Relaxed surfaces of AgNaF2 (R-3m)

Miller indices refer to the conventional cell with roughly a = 3.4 Å, c = 16.5 Å. A slab's termination, or an adsorbate's site, needn't be the most stable one. Unless it was free, the lattice is the bulk crystal's, which may come from another functional.

A (10-17) slab (14 Ag, 28 F and 14 Na atoms), relaxed in r2SCAN with the first 22 atoms held:
56
Lattice="6.496 0 0 -1.624 8.7782 0 0 0 27.8952" pbc="T T F"
Na 1.624 5.441 11.484
Na 4.872 5.441 11.484
F 0 3.886 11.823
F 3.248 3.886 11.823
Ag 1.624 2.103 12.418
Ag 4.872 2.103 12.418
F 0 0.32 13.014
F 3.248 0.32 13.014
Na 0 7.544 13.352
Na 3.248 7.544 13.352
F 1.624 5.989 13.691
F 4.872 5.989 13.691
Ag 0 4.206 14.286
Ag 3.248 4.206 14.286
F 1.624 2.423 14.882
F 4.872 2.423 14.882
Na 0 0.869 15.22
Na 3.248 0.869 15.22
F 0 8.092 15.559
F 3.248 8.092 15.559
Ag 1.624 6.309 16.154
Ag 4.872 6.309 16.154
F 0.024 2.345 7.371
Na 1.521 0.915 7.776
Na 5.029 0.907 7.757
F 1.65 8.414 7.939
F 4.905 8.121 8.247
Ag 0.1 6.564 8.737
Ag 3.147 6.612 8.742
Na -0.018 3.332 9.347
F 1.638 4.884 9.286
F 4.837 4.943 9.274
Na 3.262 3.39 9.657
F 4.808 1.758 9.849
F 1.699 1.763 9.868
Ag 1.629 8.74 10.519
Ag 0 0.078 10.623
F 0.004 7.027 11.182
F 3.246 7.019 11.19
F -0.001 4.536 16.791
F 3.249 4.519 16.771
Na 1.619 2.972 17.116
Na 4.871 3 17.053
F -0.047 1.413 17.396
F 3.277 1.411 17.402
Ag -0.019 8.37 18.04
Ag 3.284 8.478 18.127
F 4.843 6.634 18.604
F 1.714 6.728 18.583
Na 3.241 5.136 18.955
Na 0.048 5.197 18.964
F 1.626 3.631 19.314
F 4.882 3.508 19.365
Ag -0.107 1.894 19.816
Ag 3.355 1.869 19.797
F 1.607 0.614 20.253
